Relaxed point defects in NiPt2P6 (Pbca)

Each is one defect in a periodic cell, named by the atoms that it adds and removes. Nearby atoms may have rearranged, and its site needn't be the most stable one. Unless it was free, the lattice is the bulk crystal's, which may come from another functional.

One Pt vacancy (Ni32P192Pt63, charge +2), relaxed in r2SCAN:
287
Lattice="0 0 11.3389 0 -11.2965 5.6695 33.8048 0 0" pbc="T T T"
Ni 1.358 -0.025 1.042
P 33.002 -0.691 1.051
P 21.683 -0.619 1.138
P 27.43 -0.619 1.135
P 4.771 -0.593 1.693
P 10.532 -0.61 1.706
Pt 21.042 -2.82 1.766
Pt 26.791 -2.823 1.759
Ni 32.424 -2.838 1.776
P 16.126 -0.687 1.772
Ni 18.281 -0.008 1.788
P 18.809 -2.165 2.425
P 24.552 -2.205 2.383
P 30.31 -2.222 2.369
P 1.897 -6.303 3.22
P 1.904 -0.668 3.243
P 7.648 -6.263 3.296
P 13.417 -6.248 3.298
P 15.002 -3.476 3.251
P 3.487 -3.417 3.281
P 9.258 -3.436 3.296
P 7.654 -0.609 3.297
P 13.417 -0.6 3.296
Pt 4.134 -5.639 3.888
Pt 9.888 -5.642 3.918
Ni 15.528 -5.634 3.888
P 17.684 -4.955 3.905
Ni 1.377 -2.822 3.874
Pt 7.02 -2.819 3.916
Pt 12.767 -2.822 3.908
P 33.023 -2.138 3.891
Pt 4.147 -0.018 3.907
P 21.683 -7.855 3.974
P 27.431 -7.855 3.97
P 23.276 -5.03 3.974
P 29.023 -5.031 3.967
P 21.684 -2.207 3.974
P 27.432 -2.208 3.972
P 10.526 -7.846 4.547
P 6.377 -5.024 4.536
P 12.128 -5.023 4.537
P 4.784 -2.221 4.535
P 10.536 -2.195 4.54
Ni 18.278 -8.458 4.624
Pt 23.916 -8.472 4.598
Pt 29.67 -8.477 4.592
P 4.747 -7.812 4.582
P 16.12 -7.782 4.609
Pt 21.039 -5.652 4.598
Pt 26.793 -5.648 4.592
Ni 32.427 -5.638 4.608
P 0.782 -4.971 4.59
Ni 18.28 -2.81 4.623
Pt 23.917 -2.824 4.596
Pt 29.671 -2.83 4.592
P 16.124 -2.135 4.611
Pt 21.038 -0.004 4.6
Pt 26.791 -0.001 4.594
P 20.393 -9.075 5.212
P 26.153 -9.087 5.215
P 31.895 -9.138 5.238
P 18.809 -6.305 5.247
P 24.555 -6.263 5.216
P 30.313 -6.252 5.203
P 31.897 -3.481 5.239
P 20.394 -3.427 5.211
P 26.153 -3.44 5.215
P 24.553 -0.615 5.217
P 30.314 -0.606 5.205
P 18.808 -0.657 5.252
P 1.819 -7.834 6
P 9.245 -10.674 6.14
P 15.001 -10.637 6.096
P 7.649 -7.852 6.148
P 13.419 -7.867 6.132
P 3.511 -5.096 6.123
P 9.267 -5.024 6.132
P 15.001 -4.985 6.095
P 1.912 -2.185 6.078
P 7.659 -2.205 6.13
P 13.419 -2.214 6.13
P 3.433 -10.695 6.158
Pt 12.766 -11.289 6.743
P 17.69 -9.157 6.736
Ni 15.53 -8.481 6.722
P 33.017 -6.344 6.706
Ni 1.388 -5.69 6.691
Pt 7.036 -5.642 6.745
Pt 12.771 -5.641 6.745
P 17.69 -3.507 6.733
Pt 4.147 -2.843 6.74
Ni 15.529 -2.831 6.721
P 33.019 -0.691 6.72
Ni 1.377 -0.023 6.703
Pt 6.998 -11.279 6.757
P 23.274 -9.092 6.808
P 29.023 -9.093 6.801
Pt 9.893 -8.468 6.757
P 21.683 -6.266 6.807
P 27.432 -6.267 6.804
P 23.277 -3.444 6.806
P 29.026 -3.445 6.8
Pt 9.894 -2.814 6.753
P 21.684 -0.619 6.807
P 27.431 -0.62 6.805
P 4.837 -6.329 7.322
Pt 23.917 -11.295 7.431
Pt 29.668 -11.293 7.43
P 0.791 -9.178 7.401
P 12.132 -9.085 7.371
P 6.352 -9.034 7.41
Pt 21.038 -8.467 7.435
Pt 26.791 -8.471 7.428
Ni 32.427 -8.488 7.441
P 10.541 -6.261 7.376
P 16.125 -6.336 7.433
Pt 23.918 -5.648 7.43
Pt 29.675 -5.647 7.428
P 0.784 -3.52 7.422
P 6.384 -3.441 7.374
P 12.13 -3.433 7.37
Pt 21.041 -2.819 7.435
Pt 26.792 -2.824 7.429
Ni 32.434 -2.838 7.441
P 16.124 -0.686 7.44
P 4.784 -0.621 7.368
P 10.536 -0.609 7.377
Ni 18.279 -5.655 7.456
Ni 18.28 -0.008 7.458
P 20.395 -10.691 8.048
P 30.311 -7.87 8.041
P 20.395 -5.042 8.047
P 30.315 -2.221 8.037
P 26.154 -10.677 8.051
P 31.899 -10.641 8.089
P 24.55 -7.854 8.053
P 18.807 -7.811 8.094
P 26.156 -5.029 8.051
P 31.915 -4.995 8.084
P 18.809 -2.166 8.094
P 24.552 -2.205 8.052
P 3.504 -9.124 8.947
P 15.002 -9.124 8.922
P 1.912 -6.312 8.895
P 15.006 -3.476 8.92
P 1.899 -0.662 8.908
P 9.266 -9.082 8.973
P 7.667 -6.259 8.964
P 13.42 -6.246 8.966
P 3.498 -3.441 8.955
P 9.262 -3.436 8.967
P 7.645 -0.609 8.976
P 13.415 -0.598 8.965
Ni 1.388 -8.474 9.523
Ni 1.381 -2.824 9.544
Pt 9.892 -11.29 9.589
Ni 15.528 -11.284 9.558
P 23.274 -10.679 9.645
P 29.022 -10.682 9.64
P 17.686 -10.605 9.576
Pt 7.03 -8.464 9.6
Pt 12.767 -8.469 9.58
P 21.683 -7.856 9.644
P 27.432 -7.856 9.641
P 33.024 -7.788 9.558
Pt 4.151 -5.676 9.553
Pt 9.899 -5.641 9.588
Ni 15.531 -5.633 9.557
P 17.688 -4.954 9.578
P 23.276 -5.03 9.643
P 29.026 -5.033 9.637
Pt 7.018 -2.818 9.588
Pt 12.77 -2.82 9.577
P 21.683 -2.206 9.644
P 27.432 -2.208 9.641
P 33.023 -2.141 9.562
P 6.382 -10.675 10.214
P 12.128 -10.672 10.207
P 4.778 -7.875 10.172
P 10.539 -7.843 10.218
P 6.38 -5.03 10.2
P 12.133 -5.022 10.207
P 4.779 -2.203 10.194
P 10.535 -2.195 10.212
Ni 32.43 -11.288 10.283
P 0.788 -10.622 10.264
Ni 18.28 -8.459 10.294
Pt 23.916 -8.472 10.267
Pt 29.673 -8.479 10.262
P 16.123 -7.781 10.279
Pt 21.039 -5.652 10.269
Pt 26.793 -5.649 10.262
Ni 32.433 -5.64 10.279
P 0.789 -4.97 10.254
Ni 18.281 -2.81 10.292
Pt 23.917 -2.823 10.265
Pt 29.672 -2.83 10.26
P 16.123 -2.133 10.281
Pt 21.038 -0.003 10.27
Pt 26.79 0 10.263
P 20.394 -9.077 10.882
P 26.154 -9.089 10.885
P 31.901 -9.133 10.907
P 18.812 -6.306 10.919
P 24.555 -6.263 10.885
P 30.314 -6.253 10.874
P 31.898 -3.487 10.908
P 20.395 -3.427 10.882
P 26.154 -3.44 10.884
P 18.809 -0.656 10.921
P 24.552 -0.615 10.886
P 30.31 -0.605 10.873
P 1.91 -7.823 11.738
P 1.899 -2.168 11.745
P 3.487 -10.706 11.806
P 9.255 -10.676 11.805
P 15 -10.636 11.763
P 7.659 -7.855 11.815
P 13.419 -7.864 11.804
P 3.49 -5.047 11.782
P 9.258 -5.028 11.801
P 15.002 -4.986 11.768
P 7.655 -2.201 11.804
P 13.418 -2.216 11.801
Pt 7.018 -11.294 12.432
Pt 12.768 -11.288 12.413
P 17.688 -9.157 12.405
Pt 4.137 -8.473 12.406
Pt 9.889 -8.465 12.429
Ni 15.529 -8.481 12.392
P 33.017 -6.333 12.386
Ni 1.379 -5.661 12.361
Pt 7.017 -5.644 12.418
Pt 12.77 -5.64 12.416
P 17.691 -3.506 12.402
Pt 4.134 -2.813 12.4
Pt 9.89 -2.816 12.422
Ni 15.53 -2.832 12.391
P 23.275 -9.093 12.478
P 29.024 -9.094 12.471
P 21.685 -6.267 12.476
P 27.431 -6.267 12.473
P 23.277 -3.445 12.476
P 29.022 -3.446 12.469
P 12.126 -9.084 13.04
P 4.785 -6.262 13.018
P 10.535 -6.258 13.045
P 6.37 -3.428 13.042
P 12.127 -3.435 13.038
Pt 23.917 -11.295 13.101
Pt 29.669 -11.294 13.098
P 0.775 -9.173 13.07
P 6.368 -9.081 13.054
Pt 21.038 -8.467 13.104
Pt 26.791 -8.471 13.097
Ni 32.433 -8.486 13.11
P 16.129 -6.337 13.105
Ni 18.281 -5.656 13.125
Pt 23.919 -5.649 13.1
Pt 29.67 -5.646 13.098
P 0.774 -3.512 13.094
P 20.394 -10.691 13.718
P 26.154 -10.677 13.72
P 24.553 -7.854 13.722
P 30.315 -7.87 13.708
P 20.395 -5.043 13.716
P 26.155 -5.029 13.72
P 31.899 -10.646 13.753
P 18.809 -7.813 13.763
P 31.898 -4.994 13.753
P 9.25 -9.083 14.64
P 15 -9.126 14.591
P 3.493 -9.056 14.656
Ni 15.526 -11.283 15.227
P 17.686 -10.604 15.245
Ni 1.367 -8.47 15.192
Pt 12.762 -8.47 15.248
P 33.01 -7.781 15.233
Pt 4.125 -11.286 15.253
Pt 9.883 -11.291 15.26
P 23.274 -10.678 15.313
P 29.021 -10.68 15.307
Pt 6.997 -8.463 15.276
Ni 32.422 -11.29 15.949
P 6.362 -10.663 15.888
P 12.124 -10.673 15.876
P 0.769 -10.626 15.93

One Pt vacancy (Ni32P192Pt63, charge +1, atomic moments summing to 0.6 μB), loosely relaxed in r2SCAN:
287
Lattice="0 0 11.3389 0 -11.2965 5.6695 33.8048 0 0" pbc="T T T"
Ni 1.363 -0.024 1.042
P 33.008 -0.693 1.051
P 21.684 -0.617 1.135
P 27.432 -0.62 1.132
P 4.764 -0.592 1.685
P 10.528 -0.61 1.708
Pt 21.042 -2.819 1.763
Pt 26.793 -2.823 1.756
Ni 32.425 -2.839 1.775
P 16.124 -0.686 1.777
Ni 18.281 -0.006 1.784
Pt 29.669 0.001 1.76
P 18.809 -2.166 2.424
P 24.554 -2.205 2.381
P 30.314 -2.223 2.368
P 1.898 -6.302 3.224
P 1.905 -0.666 3.241
P 7.647 -6.266 3.298
P 13.416 -6.248 3.302
P 15.001 -3.475 3.255
P 3.486 -3.415 3.279
P 9.256 -3.436 3.297
P 7.648 -0.61 3.296
P 13.415 -0.599 3.301
Pt 4.133 -5.635 3.89
Pt 9.888 -5.642 3.919
Ni 15.527 -5.634 3.894
P 17.684 -4.956 3.901
Ni 1.377 -2.821 3.875
Pt 7.02 -2.82 3.917
Pt 12.766 -2.822 3.912
P 33.024 -2.139 3.889
Pt 4.144 -0.016 3.903
P 21.685 -7.855 3.972
P 27.434 -7.857 3.967
P 23.277 -5.03 3.97
P 29.026 -5.032 3.966
P 21.684 -2.207 3.972
P 27.434 -2.208 3.969
P 10.525 -7.846 4.548
P 6.377 -5.025 4.536
P 12.126 -5.024 4.54
P 4.782 -2.219 4.533
P 10.533 -2.196 4.542
Ni 18.28 -8.457 4.621
Pt 23.918 -8.472 4.594
Pt 29.671 -8.478 4.591
P 4.745 -7.815 4.586
P 16.121 -7.783 4.618
Pt 21.04 -5.651 4.596
Pt 26.794 -5.65 4.589
Ni 32.428 -5.641 4.607
P 0.784 -4.972 4.595
Ni 18.281 -2.81 4.62
Pt 23.919 -2.824 4.593
Pt 29.673 -2.83 4.591
P 16.122 -2.136 4.619
Pt 21.039 -0.002 4.597
Pt 26.792 -0.002 4.591
P 20.393 -9.074 5.209
P 26.155 -9.089 5.211
P 31.897 -9.138 5.239
P 18.809 -6.303 5.248
P 24.556 -6.263 5.213
P 30.316 -6.253 5.202
P 31.901 -3.483 5.239
P 20.393 -3.427 5.209
P 26.156 -3.441 5.212
P 18.809 -0.655 5.25
P 24.555 -0.615 5.214
P 30.316 -0.606 5.204
P 1.848 -7.828 6.015
P 3.443 -10.678 6.144
P 9.243 -10.675 6.14
P 14.999 -10.636 6.099
P 7.645 -7.855 6.148
P 13.417 -7.865 6.136
P 3.508 -5.096 6.124
P 9.267 -5.024 6.132
P 15 -4.986 6.098
P 1.911 -2.185 6.078
P 7.657 -2.205 6.131
P 13.417 -2.214 6.136
Pt 12.764 -11.287 6.748
P 17.688 -9.153 6.73
Ni 15.527 -8.48 6.726
P 33.021 -6.346 6.708
Ni 1.386 -5.687 6.696
Pt 7.039 -5.643 6.746
Pt 12.768 -5.64 6.75
P 17.688 -3.504 6.728
Pt 4.148 -2.844 6.738
Ni 15.527 -2.831 6.726
P 33.022 -0.691 6.718
Ni 1.378 -0.023 6.704
Pt 6.995 -11.278 6.757
P 23.276 -9.092 6.805
P 29.025 -9.094 6.8
Pt 9.888 -8.467 6.759
P 21.685 -6.265 6.804
P 27.435 -6.267 6.801
P 23.278 -3.444 6.804
P 29.028 -3.446 6.799
Pt 9.893 -2.816 6.753
P 21.684 -0.618 6.805
P 27.433 -0.62 6.802
P 4.835 -6.329 7.319
Pt 23.919 -11.295 7.429
P 0.799 -9.173 7.406
P 12.128 -9.083 7.374
P 6.339 -9.034 7.41
Pt 21.04 -8.466 7.432
Pt 26.792 -8.471 7.424
Ni 32.429 -8.489 7.44
P 10.538 -6.261 7.379
P 16.125 -6.334 7.443
Pt 23.92 -5.649 7.427
Pt 29.675 -5.649 7.428
P 0.785 -3.522 7.425
P 6.383 -3.443 7.374
P 12.127 -3.433 7.374
Pt 21.042 -2.819 7.433
Pt 26.794 -2.824 7.426
Ni 32.435 -2.839 7.441
P 16.124 -0.685 7.446
P 4.781 -0.622 7.364
P 10.532 -0.609 7.379
Pt 23.92 0.001 7.428
Pt 29.67 0.001 7.428
Ni 18.281 -5.655 7.453
Ni 18.281 -0.007 7.454
P 20.394 -10.69 8.045
P 26.157 -10.677 8.048
P 30.314 -7.873 8.04
P 20.394 -5.042 8.044
P 26.159 -5.03 8.047
P 24.555 -2.206 8.049
P 30.319 -2.223 8.036
P 31.902 -10.642 8.087
P 24.553 -7.855 8.05
P 18.808 -7.813 8.093
P 31.914 -4.997 8.083
P 18.809 -2.166 8.093
P 3.505 -9.112 8.93
P 15.001 -9.123 8.924
P 1.908 -6.315 8.897
P 15.003 -3.474 8.924
P 1.901 -0.661 8.91
P 9.26 -9.082 8.974
P 7.663 -6.261 8.966
P 13.418 -6.247 8.971
P 3.495 -3.444 8.954
P 9.259 -3.435 8.967
P 7.644 -0.61 8.974
P 13.415 -0.598 8.97
Ni 1.386 -8.474 9.528
Ni 1.381 -2.823 9.546
Pt 9.888 -11.289 9.59
Ni 15.526 -11.283 9.563
P 23.276 -10.678 9.641
P 29.025 -10.682 9.638
P 17.684 -10.605 9.571
Pt 7.024 -8.467 9.604
Pt 12.765 -8.469 9.583
P 21.684 -7.855 9.641
P 27.434 -7.857 9.638
P 33.023 -7.788 9.557
Pt 4.147 -5.68 9.551
Pt 9.895 -5.641 9.59
Ni 15.528 -5.633 9.563
P 17.686 -4.955 9.572
P 23.277 -5.03 9.64
P 29.028 -5.033 9.636
Pt 7.016 -2.819 9.588
Pt 12.767 -2.82 9.583
P 21.684 -2.206 9.642
P 27.435 -2.209 9.639
P 33.026 -2.141 9.561
P 6.376 -10.675 10.214
P 12.125 -10.672 10.21
P 4.771 -7.878 10.177
P 10.535 -7.843 10.219
P 6.376 -5.032 10.201
P 12.129 -5.023 10.211
P 4.776 -2.206 10.192
P 10.532 -2.196 10.214
Ni 32.431 -11.289 10.282
P 0.789 -10.62 10.265
Ni 18.28 -8.458 10.291
Pt 23.918 -8.472 10.264
Pt 29.671 -8.479 10.262
P 16.122 -7.783 10.288
Pt 21.04 -5.651 10.265
Pt 26.794 -5.65 10.258
Ni 32.433 -5.642 10.279
P 0.789 -4.97 10.259
Ni 18.281 -2.809 10.29
Pt 23.919 -2.824 10.262
Pt 29.674 -2.83 10.259
P 16.122 -2.135 10.288
Pt 21.039 -0.002 10.267
Pt 26.791 -0.002 10.259
P 20.394 -9.075 10.879
P 26.156 -9.09 10.881
P 31.902 -9.134 10.907
P 18.81 -6.303 10.918
P 24.556 -6.263 10.882
P 30.316 -6.254 10.873
P 31.901 -3.487 10.908
P 20.394 -3.426 10.878
P 26.156 -3.441 10.881
P 18.809 -0.654 10.919
P 24.554 -0.615 10.884
P 30.314 -0.606 10.873
P 1.909 -7.824 11.741
P 1.9 -2.167 11.747
P 3.488 -10.704 11.801
P 9.253 -10.676 11.806
P 14.999 -10.636 11.767
P 7.656 -7.854 11.816
P 13.417 -7.863 11.808
P 3.491 -5.046 11.782
P 9.255 -5.028 11.803
P 15 -4.987 11.77
P 7.651 -2.2 11.804
P 13.416 -2.214 11.806
Pt 7.015 -11.294 12.431
Pt 12.766 -11.287 12.418
P 17.688 -9.154 12.399
Pt 4.137 -8.472 12.41
Pt 9.887 -8.466 12.431
Ni 15.526 -8.48 12.397
P 33.021 -6.336 12.385
Ni 1.38 -5.663 12.366
Pt 7.016 -5.642 12.421
Pt 12.767 -5.64 12.42
P 17.688 -3.504 12.397
Pt 4.134 -2.815 12.399
Pt 9.888 -2.816 12.423
Ni 15.526 -2.832 12.396
P 23.276 -9.092 12.475
P 29.026 -9.095 12.47
P 21.685 -6.266 12.473
P 27.434 -6.268 12.47
P 23.278 -3.444 12.474
P 29.025 -3.447 12.467
P 12.124 -9.082 13.043
P 4.783 -6.261 13.021
P 10.533 -6.258 13.047
P 6.369 -3.428 13.042
P 12.124 -3.434 13.042
P 0.78 -9.173 13.076
P 6.368 -9.082 13.057
Pt 21.04 -8.467 13.102
Pt 26.792 -8.471 13.093
Ni 32.434 -8.487 13.111
P 16.126 -6.335 13.114
Ni 18.281 -5.655 13.122
Pt 23.921 -5.649 13.097
Pt 29.671 -5.648 13.098
P 0.776 -3.515 13.095
P 20.394 -10.691 13.714
P 26.156 -10.677 13.717
P 24.554 -7.855 13.72
P 30.318 -7.872 13.708
P 20.395 -5.042 13.713
P 26.158 -5.029 13.716
P 31.902 -10.647 13.752
P 18.808 -7.814 13.762
P 31.902 -4.996 13.753
P 9.248 -9.083 14.641
P 14.999 -9.123 14.594
P 3.493 -9.059 14.66
Pt 4.128 -11.291 15.246
Ni 15.525 -11.282 15.233
P 17.684 -10.604 15.241
Ni 1.369 -8.468 15.202
P 33.014 -7.783 15.234
Pt 9.88 -11.291 15.261
P 23.276 -10.678 15.31
P 29.023 -10.682 15.306
Pt 6.997 -8.466 15.279
Pt 12.761 -8.47 15.252
Ni 32.425 -11.291 15.949
P 6.36 -10.667 15.887
P 12.121 -10.673 15.879
P 0.774 -10.623 15.935

One Pt vacancy (Ni32P192Pt63, charge -1, atomic moments summing to 0.7 μB), loosely relaxed in r2SCAN:
287
Lattice="0 0 11.3389 0 -11.2965 5.6695 33.8048 0 0" pbc="T T T"
P 33.024 -0.683 1.048
Ni 1.379 -0.011 1.042
P 21.684 -0.617 1.129
P 27.439 -0.617 1.126
Pt 7.014 -0.001 1.088
P 4.766 -0.59 1.679
P 10.525 -0.619 1.71
P 0.787 -3.508 1.762
Pt 21.041 -2.818 1.756
Pt 26.796 -2.822 1.751
Ni 32.431 -2.83 1.771
P 16.122 -0.689 1.778
Ni 18.28 -0.009 1.781
P 18.806 -2.169 2.42
P 24.557 -2.204 2.375
P 30.325 -2.215 2.363
P 1.904 -6.303 3.238
P 1.912 -0.652 3.233
P 7.634 -6.274 3.311
P 13.409 -6.254 3.308
P 14.997 -3.481 3.256
P 3.489 -3.423 3.291
P 9.248 -3.448 3.3
P 7.645 -0.616 3.299
P 13.411 -0.605 3.307
Pt 4.131 -5.65 3.916
Pt 9.882 -5.654 3.927
Ni 15.525 -5.64 3.896
P 17.681 -4.96 3.898
Ni 1.381 -2.813 3.881
Pt 7.015 -2.826 3.922
Pt 12.764 -2.829 3.917
P 33.033 -2.13 3.886
Pt 4.148 -0.004 3.896
Pt 9.887 -0.004 3.925
P 21.684 -7.856 3.966
P 27.438 -7.851 3.962
P 23.278 -5.029 3.967
P 29.033 -5.03 3.963
P 21.684 -2.207 3.966
P 27.441 -2.203 3.963
P 12.117 -5.031 4.546
P 4.777 -2.212 4.537
P 10.525 -2.209 4.547
Ni 18.279 -8.461 4.618
Pt 23.917 -8.469 4.59
Pt 29.673 -8.473 4.585
P 10.517 -7.857 4.554
P 16.117 -7.79 4.622
Pt 21.038 -5.652 4.589
Pt 26.795 -5.644 4.585
Ni 32.431 -5.635 4.604
P 0.79 -4.968 4.608
P 6.365 -5.032 4.551
Ni 18.28 -2.812 4.617
Pt 23.918 -2.821 4.589
Pt 29.677 -2.825 4.585
P 16.118 -2.142 4.62
Pt 21.038 -0.004 4.59
P 4.73 -7.844 4.654
P 20.393 -9.076 5.203
P 26.159 -9.083 5.205
P 31.907 -9.127 5.234
P 18.807 -6.305 5.245
P 24.559 -6.261 5.209
P 30.324 -6.249 5.199
P 31.91 -3.477 5.236
P 20.393 -3.427 5.203
P 26.16 -3.435 5.205
P 18.807 -0.656 5.245
P 24.558 -0.612 5.209
P 30.327 -0.6 5.199
P 1.917 -7.794 6.016
P 9.245 -10.681 6.142
P 3.475 -10.625 6.143
P 14.995 -10.64 6.101
P 13.41 -7.872 6.143
P 3.499 -5.081 6.145
P 9.249 -5.035 6.138
P 14.995 -4.992 6.101
P 1.907 -2.17 6.085
P 7.645 -2.215 6.139
P 13.41 -2.223 6.142
P 7.625 -7.881 6.168
P 17.685 -9.156 6.725
Ni 15.526 -8.485 6.729
P 33.033 -6.339 6.708
Ni 1.37 -5.66 6.709
P 17.685 -3.507 6.724
Pt 4.138 -2.832 6.743
Ni 15.525 -2.836 6.728
P 33.03 -0.68 6.712
Ni 1.38 -0.01 6.7
Pt 12.765 -11.294 6.754
P 23.277 -9.09 6.801
P 29.031 -9.086 6.796
Pt 9.887 -8.475 6.765
P 21.684 -6.264 6.798
P 27.439 -6.266 6.795
Pt 7.017 -5.655 6.758
Pt 12.765 -5.647 6.754
P 23.279 -3.442 6.8
P 29.033 -3.438 6.795
Pt 9.887 -2.826 6.758
P 21.684 -0.617 6.799
P 27.439 -0.618 6.796
Pt 7.011 -0.003 6.761
P 4.79 -6.351 7.339
Pt 23.918 -11.295 7.424
Pt 29.673 -11.289 7.423
P 0.824 -9.14 7.393
P 6.325 -9.088 7.41
P 12.122 -9.091 7.38
Pt 21.038 -8.465 7.426
Pt 26.793 -8.47 7.42
Ni 32.436 -8.479 7.434
P 10.526 -6.268 7.382
P 16.121 -6.337 7.448
Pt 23.919 -5.648 7.423
Pt 29.674 -5.642 7.422
P 0.782 -3.507 7.436
P 6.368 -3.454 7.379
P 12.12 -3.443 7.378
Pt 21.04 -2.818 7.426
Pt 26.795 -2.822 7.42
Ni 32.431 -2.824 7.439
P 16.121 -0.689 7.448
P 4.775 -0.619 7.368
P 10.524 -0.618 7.381
Ni 18.279 -5.657 7.45
Ni 18.28 -0.009 7.45
P 20.393 -10.69 8.038
P 26.16 -10.677 8.041
P 24.556 -7.853 8.046
P 30.326 -7.865 8.032
P 20.392 -5.042 8.037
P 26.161 -5.029 8.041
P 24.557 -2.204 8.045
P 30.323 -2.215 8.033
P 31.913 -10.632 8.079
P 18.805 -7.817 8.09
P 31.913 -4.992 8.076
P 18.806 -2.169 8.089
P 3.531 -9.085 8.878
P 14.998 -9.129 8.926
P 1.91 -6.304 8.899
P 14.997 -3.481 8.926
P 1.906 -0.648 8.913
P 9.25 -9.094 8.976
P 7.649 -6.272 8.971
P 13.411 -6.253 8.977
P 3.49 -3.438 8.963
P 9.249 -3.447 8.97
P 7.639 -0.617 8.976
P 13.41 -0.604 8.977
Ni 1.398 -8.458 9.523
P 33.038 -7.777 9.547
Ni 15.525 -11.288 9.565
P 23.278 -10.677 9.637
P 29.033 -10.678 9.632
P 17.681 -10.608 9.567
Pt 7.027 -8.474 9.607
Pt 12.764 -8.476 9.589
P 21.684 -7.856 9.635
P 27.439 -7.851 9.631
Pt 4.142 -5.666 9.569
Pt 9.888 -5.651 9.595
Ni 15.526 -5.64 9.566
P 17.681 -4.959 9.568
P 23.278 -5.029 9.636
P 29.033 -5.03 9.632
Ni 1.382 -2.807 9.555
Pt 7.013 -2.829 9.59
Pt 12.764 -2.828 9.586
P 21.684 -2.207 9.636
P 27.44 -2.203 9.633
P 33.032 -2.129 9.556
Pt 9.882 -0.003 9.596
P 6.375 -10.676 10.217
P 12.12 -10.679 10.216
P 4.772 -7.872 10.179
P 10.526 -7.857 10.222
P 6.369 -5.037 10.21
P 12.12 -5.03 10.216
P 4.775 -2.205 10.201
P 10.525 -2.208 10.216
Pt 26.795 -11.293 10.255
Ni 32.437 -11.279 10.275
P 0.802 -10.604 10.259
Ni 18.279 -8.461 10.287
Pt 23.917 -8.469 10.26
Pt 29.674 -8.473 10.253
P 16.118 -7.791 10.292
Pt 21.038 -5.652 10.259
Pt 26.795 -5.644 10.254
Ni 32.434 -5.634 10.275
P 0.795 -4.962 10.269
Ni 18.279 -2.812 10.287
Pt 23.918 -2.821 10.258
Pt 29.675 -2.825 10.255
P 16.118 -2.142 10.29
Pt 21.038 -0.004 10.259
P 20.393 -9.076 10.872
P 26.159 -9.083 10.874
P 31.911 -9.123 10.899
P 18.807 -6.305 10.914
P 24.558 -6.26 10.878
P 30.325 -6.25 10.867
P 31.909 -3.477 10.904
P 20.393 -3.427 10.872
P 26.16 -3.435 10.875
P 18.807 -0.656 10.914
P 24.558 -0.612 10.879
P 30.324 -0.6 10.869
P 1.911 -7.814 11.735
P 3.491 -10.696 11.795
P 9.246 -10.682 11.809
P 14.995 -10.641 11.77
P 7.646 -7.862 11.824
P 13.41 -7.872 11.814
P 3.492 -5.046 11.797
P 9.245 -5.037 11.808
P 14.995 -4.992 11.771
P 1.912 -2.153 11.754
P 7.647 -2.214 11.804
P 13.41 -2.223 11.811
Pt 12.765 -11.294 12.424
P 17.685 -9.155 12.395
Pt 4.135 -8.471 12.416
Pt 9.884 -8.474 12.437
Ni 15.525 -8.485 12.399
P 33.029 -6.331 12.379
Ni 1.38 -5.657 12.381
Pt 7.01 -5.653 12.432
Pt 12.764 -5.647 12.424
P 17.685 -3.507 12.394
Pt 4.14 -2.818 12.41
Pt 9.887 -2.828 12.427
Ni 15.525 -2.836 12.398
P 23.277 -9.09 12.471
P 29.032 -9.086 12.463
P 21.684 -6.264 12.467
P 27.439 -6.266 12.465
P 23.279 -3.442 12.47
P 29.033 -3.438 12.464
P 12.118 -9.091 13.05
P 4.775 -6.266 13.043
P 6.37 -3.442 13.048
P 12.12 -3.443 13.048
Pt 23.918 -11.295 13.094
Pt 29.672 -11.288 13.092
P 0.785 -9.162 13.076
P 6.361 -9.091 13.068
Pt 21.038 -8.465 13.095
Pt 26.794 -8.469 13.089
Ni 32.43 -8.479 13.102
P 10.524 -6.267 13.053
P 16.121 -6.337 13.117
Ni 18.279 -5.657 13.119
Pt 23.919 -5.648 13.093
Pt 29.673 -5.641 13.091
P 20.393 -10.69 13.707
P 26.16 -10.677 13.711
P 31.91 -10.637 13.748
P 24.556 -7.853 13.715
P 30.323 -7.864 13.701
P 20.392 -5.042 13.707
P 26.161 -5.029 13.71
P 31.911 -4.992 13.748
P 18.805 -7.817 13.759
P 9.239 -9.093 14.647
P 14.995 -9.128 14.596
P 3.494 -9.059 14.675
Pt 4.136 -11.293 15.249
Ni 15.525 -11.288 15.235
P 17.681 -10.607 15.236
Ni 1.362 -8.463 15.204
P 33.023 -7.778 15.222
P 23.277 -10.677 15.307
P 29.031 -10.678 15.302
Pt 6.994 -8.476 15.289
Pt 12.76 -8.477 15.258
Pt 26.794 -11.293 15.924
Ni 32.431 -11.282 15.946
P 6.362 -10.674 15.896
P 12.117 -10.679 15.885
P 0.789 -10.608 15.944
